Relaxed structures: Fm-3m K2Te(111) on Fd-3m Si(111)

4 cells of K2Te(111) on 9 of Si(111), with [01-1] along [10-1]; the film is strained by +0.2% and +0.2% in the plane and −0.1% along its normal. The learned potential PET-MAD placed the film on the substrate, for up to three pairs of terminations. DFT then relaxed up to 6 Å on each side of the interface, with the rest of the substrate held and the rest of the film rigid, and the same atoms of each slab alone.

The interface (9 H, 32 K, 144 Si and 16 Te atoms), relaxed in r2SCAN+rVV10:
201
Lattice="11.5209 0 0 -5.7604 9.9774 0 0 0 57.6" pbc="T T F"
H 0.012 0.006 7.183
H 3.852 0.006 7.183
H 7.692 0.006 7.183
H -1.909 3.332 7.183
H 1.932 3.332 7.183
H 5.772 3.332 7.183
H -3.829 6.657 7.183
H 0.012 6.657 7.183
H 3.852 6.657 7.183
Si 0.009 0.004 8.677
Si 3.849 0.004 8.677
Si 7.689 0.004 8.677
Si -1.911 3.33 8.677
Si 1.929 3.33 8.677
Si 5.769 3.33 8.677
Si -3.832 6.656 8.677
Si 0.009 6.656 8.677
Si 3.849 6.656 8.677
Si 1.928 1.111 9.433
Si 5.768 1.111 9.433
Si 9.608 1.111 9.433
Si 0.008 4.437 9.433
Si 3.848 4.437 9.433
Si 7.688 4.437 9.433
Si -1.912 7.763 9.433
Si 1.928 7.763 9.433
Si 5.768 7.763 9.433
Si 1.929 1.112 11.782
Si 5.77 1.112 11.782
Si 9.61 1.112 11.782
Si 0.009 4.438 11.782
Si 3.85 4.438 11.782
Si 7.69 4.438 11.782
Si -1.911 7.764 11.782
Si 1.929 7.764 11.782
Si 5.77 7.764 11.782
Si 0.01 2.22 12.561
Si 3.85 2.22 12.561
Si 7.69 2.22 12.561
Si -1.91 5.546 12.561
Si 1.93 5.546 12.561
Si 5.77 5.546 12.561
Si -3.831 8.872 12.561
Si 0.01 8.872 12.561
Si 3.85 8.872 12.561
Si 0 2.217 14.908
Si 3.84 2.217 14.908
Si 7.681 2.217 14.908
Si -1.92 5.543 14.908
Si 1.92 5.543 14.908
Si 5.76 5.543 14.908
Si -3.84 8.869 14.908
Si 0 8.869 14.908
Si 3.84 8.869 14.908
Si 0 0 15.692
Si 3.84 0 15.692
Si 7.681 0 15.692
Si -1.92 3.326 15.692
Si 1.92 3.326 15.692
Si 5.76 3.326 15.692
Si -3.84 6.652 15.692
Si 0 6.652 15.692
Si 3.84 6.652 15.692
Si 0 0 18.044
Si 3.84 0 18.044
Si 7.681 0 18.044
Si -1.92 3.326 18.044
Si 1.92 3.326 18.044
Si 5.76 3.326 18.044
Si -3.84 6.652 18.044
Si 0 6.652 18.044
Si 3.84 6.652 18.044
Si 1.92 1.109 18.828
Si 5.76 1.109 18.828
Si 9.601 1.109 18.828
Si 0 4.434 18.828
Si 3.84 4.434 18.828
Si 7.681 4.434 18.828
Si -1.92 7.76 18.828
Si 1.92 7.76 18.828
Si 5.76 7.76 18.828
Si 1.92 1.109 21.179
Si 5.76 1.109 21.179
Si 9.601 1.109 21.179
Si 0 4.434 21.179
Si 3.84 4.434 21.179
Si 7.681 4.434 21.179
Si -1.92 7.76 21.179
Si 1.92 7.76 21.179
Si 5.76 7.76 21.179
Si 0 2.217 21.963
Si 3.84 2.217 21.963
Si 7.681 2.217 21.963
Si -1.92 5.543 21.963
Si 1.92 5.543 21.963
Si 5.76 5.543 21.963
Si -3.84 8.869 21.963
Si 0 8.869 21.963
Si 3.84 8.869 21.963
Si 0 2.217 24.315
Si 3.84 2.217 24.315
Si 7.681 2.217 24.315
Si -1.92 5.543 24.315
Si 1.92 5.543 24.315
Si 5.76 5.543 24.315
Si -3.84 8.869 24.315
Si 0 8.869 24.315
Si 3.84 8.869 24.315
Si 0 0 25.099
Si 3.84 0 25.099
Si 7.681 0 25.099
Si -1.92 3.326 25.099
Si 1.92 3.326 25.099
Si 5.76 3.326 25.099
Si -3.84 6.652 25.099
Si 0 6.652 25.099
Si 3.84 6.652 25.099
Si -5.749 9.97 27.448
Si -1.896 3.338 27.456
Si 1.917 3.325 27.476
Si 5.743 3.338 27.456
Si -0.005 6.644 27.474
Si 3.84 6.648 27.472
Si -3.842 6.657 27.454
Si -1.936 9.969 27.451
Si 1.922 9.956 27.453
Si 5.757 1.108 28.176
Si 9.604 1.108 28.18
Si 7.684 4.428 28.196
Si 1.918 1.108 28.257
Si 0.005 4.438 28.296
Si 3.833 4.434 28.278
Si -1.926 7.759 28.253
Si 1.917 7.751 28.262
Si 5.756 7.762 28.258
Si 5.71 1.085 30.547
Si 9.672 1.12 30.544
Si 1.855 1.113 30.637
Si 7.676 4.495 30.572
Si 1.891 7.663 30.638
Si 5.797 7.739 30.648
Si -1.931 7.774 30.636
Si 0.08 4.436 30.676
Si 3.772 4.513 30.656
Si 7.675 2.22 30.799
Si 3.816 2.25 31.144
Si 3.814 8.866 31.096
Si -1.897 5.527 31.251
Si 0.013 8.882 31.28
Si 5.757 5.516 31.356
Si -0.034 2.23 31.456
Si -3.833 8.889 31.499
Si 1.913 5.548 31.689
K 4.434 7.088 33.829
K 1.996 2.786 33.864
K -0.508 7.065 33.856
K 7.793 2.391 33.992
Te -3.797 8.938 34.089
Te 2 9.051 35.141
Te -0.919 4.004 35.213
Te 4.912 3.973 35.16
K 4.848 0.649 35.984
K 10.678 0.663 35.972
K 7.739 5.71 36.015
K 2.001 5.679 36.272
K -0.884 4.004 38.554
K 4.877 4.004 38.554
K -3.764 8.992 38.554
K 1.997 8.992 38.554
Te 4.877 0.678 39.727
Te 10.637 0.678 39.727
Te 1.997 5.667 39.727
Te 7.757 5.667 39.727
K 1.997 2.341 40.899
K 7.757 2.341 40.899
K -0.884 7.33 40.899
K 4.877 7.33 40.899
K 4.877 0.678 43.244
K 10.637 0.678 43.244
K 1.997 5.667 43.244
K 7.757 5.667 43.244
Te 1.997 2.341 44.417
Te 7.757 2.341 44.417
Te -0.884 7.33 44.417
Te 4.877 7.33 44.417
K -0.884 4.004 45.589
K 4.877 4.004 45.589
K -3.764 8.992 45.589
K 1.997 8.992 45.589
K 1.993 2.352 47.921
K 7.753 2.352 47.921
K -0.887 7.341 47.921
K 4.873 7.341 47.921
Te -0.884 4.004 49.134
Te 4.876 4.004 49.134
Te -3.764 8.993 49.134
Te 1.996 8.993 49.134
K 4.874 0.678 50.235
K 10.634 0.678 50.235
K 1.994 5.667 50.235
K 7.754 5.667 50.235

The strained slab of Fm-3m K2Te(111) alone (32 K and 16 Te atoms), relaxed in r2SCAN+rVV10:
48
Lattice="11.5209 0 0 -5.7604 9.9774 0 0 0 30.24" pbc="T T F"
K 1.997 2.352 6.986
K 7.759 2.353 6.969
K -0.885 7.347 6.984
K 4.877 7.34 6.986
Te -0.882 4.013 8.059
Te 4.881 4.01 8.056
Te -3.763 9.001 8.064
Te 1.996 9.003 8.058
K 4.884 0.687 9.273
K 10.637 0.689 9.271
K 2 5.669 9.259
K 7.758 5.672 9.268
K -0.872 4.005 11.59
K 4.888 4.005 11.59
K -3.752 8.993 11.59
K 2.008 8.993 11.59
Te 4.888 0.679 12.762
Te 10.649 0.679 12.762
Te 2.008 5.668 12.762
Te 7.769 5.668 12.762
K 2.008 2.342 13.935
K 7.769 2.342 13.935
K -0.872 7.33 13.935
K 4.888 7.33 13.935
K 4.888 0.679 16.28
K 10.649 0.679 16.28
K 2.008 5.668 16.28
K 7.769 5.668 16.28
Te 2.008 2.342 17.453
Te 7.769 2.342 17.453
Te -0.872 7.33 17.453
Te 4.888 7.33 17.453
K -0.872 4.005 18.625
K 4.888 4.005 18.625
K -3.752 8.993 18.625
K 2.008 8.993 18.625
K 2.005 2.353 20.957
K 7.765 2.353 20.957
K -0.876 7.342 20.957
K 4.885 7.342 20.957
Te -0.872 4.005 22.17
Te 4.888 4.005 22.17
Te -3.753 8.994 22.17
Te 2.008 8.994 22.17
K 4.886 0.679 23.271
K 10.646 0.679 23.271
K 2.005 5.668 23.271
K 7.766 5.668 23.271
